Relaxed structures: amorphous As34Te50Se16

A learned potential made each cell by melting and quenching, and DFT then relaxed it at 0 K.

A cell of the glass, with its volume free (34 As, 16 Se and 50 Te atoms), relaxed in r2SCAN+rVV10:
100
Lattice="14.8311 0 0 0 14.8311 0 0 0 14.8311" pbc="T T T"
As 9.432 2.449 0.231
As 6.669 7.879 0.196
As 1.017 7.392 0.296
As 12.588 12.908 0.267
Te 7.673 5.47 0.381
Te 13.446 4.33 0.882
Te 13.291 7.088 0.914
Te 6.602 13.046 1.128
Te 6.053 2.047 1.408
Te 10.84 0.565 1.525
Te 3.303 5.096 1.557
Se 1.336 9.363 1.676
Te 9.851 6.507 1.899
As 4.581 10.024 2.318
As 3.286 0.228 2.416
Te 10.335 10.185 2.564
Te 10.891 4.094 2.694
As 0.44 3.55 2.767
Te 6.661 8.485 2.798
Te 13.002 10.661 2.927
Te 14.362 14.464 2.949
As 5.676 14.752 2.938
As 4.97 3.736 3.107
As 2.966 8.298 3.134
Te 9.711 14.016 3.604
Te 2.277 13.042 3.804
Se 0.145 5.629 3.902
Se 8.784 3.364 4.287
Te 3.438 2.01 4.398
Te 13.74 1.98 4.365
Te 4.719 11.631 4.391
As 12.853 12.809 4.524
As 9.864 9.271 5.028
Te 7.498 5.868 5.068
Se 11.269 7.31 5.071
Se 3.783 5.656 5.241
Te 2.565 9.348 5.514
As 1.436 5.348 5.94
Te 10.741 0.383 6.007
Se 14.571 11.876 5.952
As 7.012 14.433 6.068
As 10.208 3.788 6.184
As 13.312 9.795 6.237
Te 6.518 8.269 6.304
Se 11.112 10.832 6.387
Se 0.839 7.624 6.538
Te 8.015 12.084 6.48
As 9.591 6.262 6.576
As 4.288 7.142 7.082
Se 4.835 14.425 7.18
Te 1.246 0.549 7.274
Te 13.39 4.251 7.34
As 8.892 14.246 7.665
Te 8.515 2.858 7.979
Te 4.405 12.044 7.986
Te 2.35 2.807 8.339
As 13.278 13.736 8.379
As 7.665 5.252 8.656
Te 13.883 9.716 8.857
Te 5.086 5.367 9.027
Te 12.212 6.154 9.161
As 0.279 4.159 9.292
Te 12.041 1.092 9.362
Te 0.78 13.764 9.481
Te 3.688 9.016 9.565
Te 12.27 11.727 9.828
Te 9.6 8.704 10.027
Te 6.416 8.428 10.307
Te 7.659 10.913 10.498
As 10.846 4.273 10.567
Se 6.399 0.807 10.702
Te 4.835 12.551 10.732
Te 13.895 2.402 10.886
As 2.705 11.011 10.981
Te 8.398 5.105 11.162
Se 9.608 13.631 11.319
As 8.705 1.099 11.56
Te 2.741 0.938 11.742
As 2.091 6.678 11.684
Te 11.75 8.03 11.689
As 0.193 12.976 12.695
As 5.224 1.093 12.817
Te 5.082 4.436 12.897
Te 11.41 5.387 12.882
As 0.827 8.521 12.899
Te 1.067 4.622 13.044
Te 4.237 7.043 13.148
As 13.007 14.435 13.145
As 7.616 11.045 13.239
Se 11.207 2.418 13.526
Te 2.773 10.234 13.487
Se 11.385 11.395 13.595
As 9.415 12.777 13.584
Se 7.952 0.889 13.805
As 1.572 14.68 13.871
Te 8.849 8.942 13.989
Te 4.73 13.526 14.003
Se 14.433 1.258 14.25
As 3.073 3.46 14.344
Se 14.71 11.787 14.8

A cell of the glass, with its volume free (34 As, 16 Se and 50 Te atoms), relaxed in r2SCAN+rVV10:
100
Lattice="14.8526 0 0 0 14.8526 0 0 0 14.8526" pbc="T T T"
Se 2.768 12.59 0.111
As 13.01 6.058 0.249
As 1.723 9.385 0.23
Te 10.232 9.649 0.504
As 4.214 0.727 0.649
Te 4.057 4.399 0.646
Se 6.58 1.053 0.686
As 5.605 8.552 0.87
As 0.476 12.081 0.855
Te 9.166 3.611 1.428
Se 0.426 14.478 1.379
Te 13.557 8.299 1.585
Te 7.246 12.394 1.599
Te 6.812 6.413 1.803
Te 3.184 8.013 1.865
Te 13.165 4.261 2.096
Se 12.215 11.949 2.13
Te 11.615 14.459 2.061
As 4.298 2.492 2.402
Te 4.174 13.593 3.136
Te 6.952 10.21 3.307
Te 0.96 11.057 3.294
Te 1.86 2.25 3.427
Te 10.236 6.878 3.428
As 1.642 14.49 3.47
Te 9.179 14.804 3.483
Te 10.434 2.442 3.593
As 0.156 5.405 3.636
As 13.73 12.498 3.975
As 7.696 7.415 4.12
Te 13.719 7.61 4.321
As 4.259 10.09 4.848
Se 11.129 10.073 4.787
Te 6.642 1.735 5.031
Se 14.035 4.117 5.447
As 10.348 5.276 5.428
Te 4.748 7.553 5.387
Te 4.726 14.636 5.674
Te 13.112 0.722 5.76
Te 7.763 5.425 5.907
As 12.941 11.208 5.953
Te 7.748 11.833 6.07
Te 1.375 13.235 6.229
Se 2.759 4.31 6.274
Se 2.192 9.972 6.384
Te 8.691 1.19 6.823
Te 9.661 9.413 6.769
As 5.295 11.191 6.882
Te 11.789 13.418 6.874
As 0.544 0.785 7.086
As 0.542 5.228 7.102
Te 13.589 7.523 7.635
Te 10.918 6.936 7.654
As 5.504 8.889 7.848
As 4.024 5.611 7.863
Te 3.756 1.629 8.161
As 11.774 3.568 8.202
As 3.137 9.342 8.506
Te 8.339 13.019 8.626
Se 7.744 2.716 8.755
Se 1.32 12.679 8.849
Se 11.232 1.319 8.853
Te 14.305 3.534 8.992
Se 2.429 7.076 8.998
As 14.671 14.532 9.239
Te 3.414 3.89 9.89
Te 5.057 14.794 9.901
Te 7.084 6.113 10.117
Te 8.593 10.685 10.124
As 9.474 2.191 10.401
As 10.558 4.407 10.396
Te 12.01 11.679 10.356
Te 5.885 10.148 10.469
As 14.02 10.045 10.641
Se 1.102 1.042 10.838
As 13.863 5.221 11.1
As 0.586 11.968 11.367
Te 5.837 4.039 11.492
Se 2.569 10.55 11.764
Te 11.482 7.669 11.892
As 6.922 8.093 11.91
Te 3.053 14.476 11.852
Se 12.26 3.712 11.959
Te 10.659 14.468 12.027
Te 5.89 13.173 12.7
Te 0.723 4.037 12.766
As 13.321 9.219 12.893
As 11.908 12.285 12.918
Te 8.653 4.038 12.983
Te 0.96 7.836 12.996
Se 14.196 13.173 13.126
As 7.01 0.634 13.176
Te 4.91 7.317 13.351
Te 3.565 2.409 13.505
As 3.591 10.579 13.959
Te 9.777 7.236 14.146
Te 8.105 11.137 14.133
As 9.196 14.825 14.158
As 10.184 2.295 14.285
As 0.598 5.824 14.678

A cell of the glass, with its volume free (34 As, 16 Se and 50 Te atoms), relaxed in r2SCAN+rVV10:
100
Lattice="14.8546 0 0 0 14.8546 0 0 0 14.8546" pbc="T T T"
Te 14.369 6.96 0.024
Te 3.787 14.53 0.003
Te 10.368 7.395 0.45
Te 13.668 13.549 0.648
As 6.362 12.417 1.226
As 3.201 4.784 1.299
Te 0.878 3.583 1.564
Te 8.412 3.455 1.895
Te 11.106 4.087 2.013
Te 2.24 8.47 2.045
As 10.208 0.374 2.336
Te 4.996 3.039 2.274
As 5.741 10.203 2.255
Te 1.044 14.041 2.322
Te 11.704 13.013 2.487
As 12.231 1.706 2.628
Te 13.274 9.885 2.582
Te 8.111 11.185 2.741
Te 5.24 14.252 2.821
As 0.87 10.193 3.569
Se 5.487 7.031 3.667
Te 13.219 6.555 4.039
Te 9.047 6.697 4.014
Te 14.692 4.162 4.075
As 3.524 8.281 4.329
Te 4.309 10.852 4.357
As 14.76 13.468 4.65
Te 7.447 14.308 4.56
Se 12.041 1.412 5.006
As 2.692 4.836 4.961
As 14.433 1.079 5.077
Te 3.09 2.226 5.154
As 9.235 8.97 5.292
As 11.699 8.75 5.501
As 5.065 5.623 5.622
Te 0.444 8.672 5.732
Se 2.005 13.586 5.825
Se 6.617 4.047 5.998
Te 9.835 4.91 5.958
Se 12.316 10.985 6.015
As 12.409 5.472 6.362
Te 8.722 1.498 6.535
As 10.14 11.805 6.795
Te 6.837 12.819 6.81
Se 6.356 9.183 6.982
Te 1.567 5.485 7.257
As 2.328 1.418 7.547
Te 4.63 7.431 7.618
Se 12.138 7.552 7.562
As 8.56 8.318 7.568
Te 2.06 10.113 7.56
Te 14.539 1.437 7.661
Te 0.618 12.443 7.85
Se 10.39 2.623 8.239
Se 11.215 13.444 8.224
As 7.802 14.71 8.394
As 5.581 0.982 8.536
Se 9.565 10.275 8.608
Te 3.133 3.752 8.708
As 4.289 13.706 8.845
As 8.651 3.828 9.38
Te 13.334 10.582 9.563
Se 5.957 12.418 10.071
As 10.269 12.983 10.426
Te 14.154 6.362 10.486
Te 10.242 5.475 10.676
Se 5.824 1.725 10.84
Te 2.819 14.636 10.832
Te 12.551 3.914 10.873
Se 6.327 8.497 10.897
As 8.276 1.894 10.959
Te 1.256 2.744 10.978
Te 3.262 6.13 11.196
Te 1.577 11.967 11.192
Te 11.218 0.408 11.341
As 4.418 9.914 11.262
Te 0.237 9.206 11.355
Te 13.864 14.352 11.406
As 12.044 11.576 11.618
Te 10.609 9.38 11.802
As 1.008 5.151 12.128
As 5.448 13.432 12.297
Te 6.269 4.499 12.517
As 7.69 7.889 12.788
Te 2.891 8.356 12.891
As 8.529 3.191 13.05
Te 7.914 13.772 13.117
Te 0.126 1.194 13.222
As 5 11.189 13.328
As 12.124 6.518 13.563
Te 2.432 11.487 13.816
Te 12.111 3.922 14.025
Se 2.937 3.469 14.118
Se 7.74 9.826 14.208
As 10.177 9.85 14.347
Te 6.293 6.441 14.446
As 7.922 1.321 14.623
As 4.879 2.001 14.664
Se 10.234 0.563 14.802
Te 13.986 9.693 14.778

A cell of the glass, with its volume free (34 As, 16 Se and 50 Te atoms), relaxed in r2SCAN+rVV10:
100
Lattice="14.7203 0 0 0 14.7203 0 0 0 14.7203" pbc="T T T"
As 4.889 7.207 0.029
As 8.662 11.968 0.307
As 8.252 1.005 0.373
As 2.018 10.13 0.426
Se 3.853 13.899 0.68
Se 11.238 10.115 0.922
As 4.555 4.902 0.972
As 14.343 6.885 1.012
Te 11.659 14.034 1.002
Se 6.173 1.847 1.132
As 7.249 9.061 1.487
As 1.663 2.227 1.61
As 6.926 4.317 1.588
Te 4.316 10.89 1.605
Te 0.431 11.689 1.779
Se 14.202 1.349 2.085
Te 10.426 3.08 2.057
Te 8.469 6.873 2.109
As 4.97 8.356 2.238
Te 8.725 13.876 2.234
As 2.457 14.668 2.406
Te 12.247 6.783 2.692
Te 12.958 4.035 2.82
As 13.792 9.65 2.858
Te 3.566 5.721 3.265
Te 7.851 10.578 3.564
Te 1.967 3.469 3.91
Se 4.149 0.754 4.026
As 5.388 13.385 4.221
Te 7.644 1.905 4.342
Te 12.198 11.19 4.316
Te 3.225 11.723 4.432
Se 0.695 8.876 4.505
Te 9.577 5.356 4.88
As 13.901 13.109 4.89
Se 12.056 14.663 4.971
As 7.396 8.475 5.112
Te 3.914 9.324 5.781
Te 13.407 1.833 6.011
Te 9.813 7.893 6.045
Te 8.498 12.92 6.037
Te 6.44 5.524 6.207
Se 13.333 6.12 6.279
As 13.792 8.534 6.25
Te 9.127 1.807 6.639
Te 4.629 2.851 6.644
Te 2.867 0.585 6.825
Te 5.827 13.66 6.808
Se 1.417 4.612 7.059
As 10.017 4.225 7.241
Te 6.314 9.68 7.206
As 13.935 12.595 7.368
Se 1.586 12.149 7.657
Te 4.531 6.568 7.978
As 8.101 5.429 8.279
Te 0.736 8.452 8.288
Te 13.633 0.373 8.381
As 14.518 5.887 8.391
Te 9.766 12.21 8.352
As 6.688 1.647 8.51
As 3.31 4.24 8.522
Te 8.964 9.607 8.891
Te 1.875 1.105 9.446
Se 11.588 6.833 9.499
Se 7.038 3.806 9.679
Te 13.474 3.261 9.875
As 4.561 0.892 10.01
As 1.815 12.626 10.059
Te 12.596 9.131 10.269
Te 4.447 12.976 10.314
Se 8.265 0.93 10.594
As 11.087 3.728 10.781
Te 13.256 12.248 10.899
Te 6.933 9.944 10.992
Te 6.604 7.249 11.115
Te 2.13 10.133 11.08
As 8.423 13.357 11.148
Te 11.072 14.02 11.323
As 11.418 5.994 11.739
Te 3.535 5.387 11.818
Se 10.637 9.427 12.011
Te 14.064 1.318 12.14
Se 1.849 3.499 12.056
As 13.86 6.17 12.206
Te 5.38 1.737 12.377
Te 11.146 2.418 13.079
As 2.695 11.606 13.193
Se 14.11 11.856 13.23
Te 2.859 1.432 13.392
Te 5.138 10.616 13.471
Te 8.08 6.875 13.56
As 13.785 8.218 13.634
Te 7.166 13.675 13.625
Te 2.502 7.217 13.66
As 7.808 4.299 13.963
As 11.351 8.289 14.032
As 10.993 12.049 14.139
Te 13.937 4.632 14.425
As 10.26 4.481 14.525
Te 14.269 14.305 14.484

A cell of the glass, with its volume free (34 As, 16 Se and 50 Te atoms), relaxed in r2SCAN+rVV10:
100
Lattice="14.8011 0 0 0 14.8011 0 0 0 14.8011" pbc="T T T"
Se 0.879 3.951 0.118
As 13.598 7.533 0.05
As 7.198 0.883 0.229
Te 8.981 2.815 0.196
Te 7.222 11.902 0.342
Se 6.637 5.839 0.644
Te 13.134 1.332 0.947
As 5.477 2.616 1.004
Se 12.855 5.476 1.095
Te 9.888 9.557 1.082
Te 1.471 10.109 1.225
Te 4.288 10.375 1.208
Se 3.487 1.247 1.275
Te 12.626 9.511 1.541
Te 3.407 6.575 1.609
Te 9.71 14.011 2.223
As 7.093 7.389 2.435
As 13.062 13.993 2.536
Te 9.64 6.985 2.697
Te 1.27 7.859 2.905
As 7.82 12.21 2.917
Te 0.871 14.278 2.962
Te 0.564 3.274 3.546
Te 4.187 4.69 3.46
Se 6.328 13.968 3.643
Te 7.712 3.541 3.747
Te 4.977 10.238 3.855
As 6.495 5.77 4.31
As 4.291 12.788 4.253
As 12.701 0.453 4.64
Te 10.069 0.495 4.694
Te 12.677 7.204 4.805
Te 13.108 11.26 4.789
As 0.997 1.108 5.043
Te 9.34 9.477 5.091
Te 3.664 1.112 5.213
Te 10.221 3.954 5.194
Te 1.44 5.306 5.238
As 0.907 11.13 5.343
As 9.079 6.127 6.182
As 12.835 13.383 6.345
Te 9.595 11.919 6.449
Te 13.094 3.574 6.597
As 10.837 7.893 6.576
Te 7.13 1.561 6.732
As 14.1 6.011 6.684
Te 5.577 4.108 6.844
Te 4.301 12.337 6.858
Te 0.606 13.186 7.005
Te 3.895 6.575 7.129
Te 0.874 9.215 7.209
As 3.557 0.004 7.592
Se 5.639 8.403 7.66
As 13.083 9.585 7.691
Se 10.954 0.636 8.057
As 9.805 2.863 8.229
Te 8.206 5.437 8.572
Te 7.854 12.205 8.578
As 5.681 0.755 8.729
Se 14.599 1.01 8.914
As 12.055 3.893 8.956
Te 4.599 3.083 9.28
As 4.037 9.314 9.254
Te 12.801 11.616 9.377
Te 12.625 7.635 9.493
As 12.397 1.559 9.758
Te 9.223 8.663 9.814
Te 0.521 7.051 10.1
Te 3.652 6.912 10.533
Se 9.283 2.559 10.638
Se 5.664 10.257 10.729
As 6.828 8.116 10.856
Te 1.386 10.944 10.879
Te 9.246 12.609 10.912
Te 4.175 13.339 10.905
As 9.554 4.914 10.98
Te 0.618 0.011 11.23
As 12.389 9.998 11.407
Se 1.723 3.952 11.503
As 9.865 10.174 11.805
Te 12.807 14.056 11.906
Se 7.427 5.179 12.084
As 0.577 8.754 12.157
As 4.463 0.727 12.383
Se 13.072 3.922 12.363
Se 6.857 0.728 12.641
As 3.15 11.623 12.662
As 0.243 5.213 12.917
Te 2.955 7.956 13.005
Se 11.829 7.349 13.187
Se 6.977 8.617 13.184
As 2.26 2.617 13.521
Te 13.093 11.78 13.489
Te 4.614 3.83 13.631
As 11.541 5.024 13.841
As 8.248 6.66 13.812
Te 11.022 1.178 13.984
Te 1.673 13.382 14.074
Te 9.98 12.138 14.4
As 4.105 14.27 14.568

A cell of the glass, with its volume free (34 As, 16 Se and 50 Te atoms), relaxed in r2SCAN+rVV10:
100
Lattice="14.7745 0 0 0 14.7745 0 0 0 14.7745" pbc="T T T"
As 10.88 6.216 0.159
Te 0.729 11.016 0.335
Te 5.718 14.231 0.516
Te 5.706 6.349 0.587
As 7.743 4.663 0.76
Se 4.461 9.82 0.892
As 11.799 2.294 1.043
Te 3.005 4.149 1.046
As 12.664 13.815 1.012
Te 7.569 8.406 1.41
As 7.661 0.985 1.584
Se 6.4 3.018 1.92
As 2.893 11.271 1.962
Se 10.956 0.322 2.16
Te 12.935 8.985 2.165
As 13.581 6.415 2.392
Te 2.421 6.672 2.438
Te 13.995 2.8 2.633
Se 8.995 11.914 2.589
As 11.117 6.433 2.672
Te 10.223 3.916 3.175
Te 3.286 14.705 3.162
As 6.895 12.775 3.393
Te 4.839 6.006 3.742
Se 14.457 12.078 3.748
Se 7.431 0.305 3.877
Te 2.598 9.42 3.893
As 14.605 9.753 4.544
Te 1.663 1.997 4.739
As 12.366 3.291 4.653
Te 14.378 6.434 4.925
Te 11.549 9.536 4.86
Te 7.351 9.423 4.957
As 8.507 11.781 4.969
Se 11.537 1.113 5.306
As 4.402 14.068 5.423
Te 7.737 5.694 5.454
As 0.527 13.518 5.503
As 2.679 12.322 5.809
Te 11.825 6.929 5.876
Te 3.634 5.245 6.147
As 8.329 3.193 6.202
Te 11.728 12.823 6.495
As 5.527 10.311 6.606
Te 3.645 1.463 6.692
Se 0.224 3.378 6.662
Te 2.895 7.728 7.003
Te 0.069 10.02 7.333
Te 10.602 10.503 7.55
As 14.173 12.525 7.495
As 11.77 1.744 7.67
Te 10.375 3.992 7.72
As 6.496 6.28 7.768
Te 6.541 2.513 8.088
As 5.181 8.411 8.148
Te 7.059 11.76 8.179
Te 2.795 11.721 8.398
Te 8.823 7.345 8.541
Te 9.906 0.011 8.566
As 0.988 2.335 8.653
Te 13.427 5.532 8.714
Te 4.926 13.393 9.139
Se 2.714 4 9.217
Te 11.881 8.558 9.826
Te 8.348 1.812 10.074
As 14.48 3.724 10.279
Te 14.024 14.238 10.254
Se 2.518 0.296 10.447
As 7.7 8.754 10.425
As 11.911 12.548 10.444
Te 2.083 7.118 10.591
Te 12.442 2.11 10.814
Se 5.601 5.769 10.938
Te 13.572 10.7 11.388
As 3.395 3.385 11.481
Te 9.954 9.699 11.455
Te 13.09 6.578 11.623
As 2.347 9.519 11.632
Te 8.213 12.852 11.821
Se 8.843 5.476 11.976
Se 4.764 9.532 11.966
As 3.584 5.774 12.302
As 7.097 7.131 12.256
As 2.803 13.911 12.426
As 1.226 2.595 12.479
As 10.762 13.649 12.487
Te 11.595 4.065 12.683
Te 0.154 12.98 12.739
Te 6.484 0.203 12.789
As 7.597 3.777 13.183
Te 9.637 2.14 13.578
As 4.988 11.18 13.715
Te 1.31 8.633 13.848
Te 7.658 10.994 13.962
Se 12.648 7.602 14.07
Se 12.996 0.788 14.183
Te 2.47 1.038 14.223
Te 0.75 4.504 14.208
Te 11.266 11.98 14.393
Se 9.473 8.151 14.547
